Relaxed crystal structures

Hf8C3N2 (C2/m), relaxed in r2SCAN:
{"group": "C2/m", "cell": {"a": 11.22, "b": 6.468, "c": 5.646, "beta": 110.1}, "sites": [["Hf", "4i", 0.1223, 0, 0.7444], ["Hf", "4i", 0.375, 0, 0.2667], ["Hf", "8j", 0.1241, 0.2441, 0.2616], ["C", "2a", 0, 0, 0], ["C", "4h", 0, 0.2505, 0.5], ["N", "4i", 0.2497, 0, 0.4994]]}

Hf3TaC4 (P4/mmm), relaxed in r2SCAN:
{"group": "P4/mmm", "cell": {"a": 3.249, "c": 9.169}, "sites": [["Ta", "1a", 0, 0, 0], ["C", "1c", 0.5, 0.5, 0], ["Hf", "2h", 0.5, 0.5, 0.2487], ["C", "2g", 0, 0, 0.2435], ["Hf", "1b", 0, 0, 0.5], ["C", "1d", 0.5, 0.5, 0.5]]}

Hf3TiC4 (P4/mmm), relaxed in r2SCAN:
{"group": "P4/mmm", "cell": {"a": 3.24, "c": 9.128}, "sites": [["Ti", "1a", 0, 0, 0], ["C", "1c", 0.5, 0.5, 0], ["Hf", "2h", 0.5, 0.5, 0.2439], ["C", "2g", 0, 0, 0.2426], ["Hf", "1b", 0, 0, 0.5], ["C", "1d", 0.5, 0.5, 0.5]]}
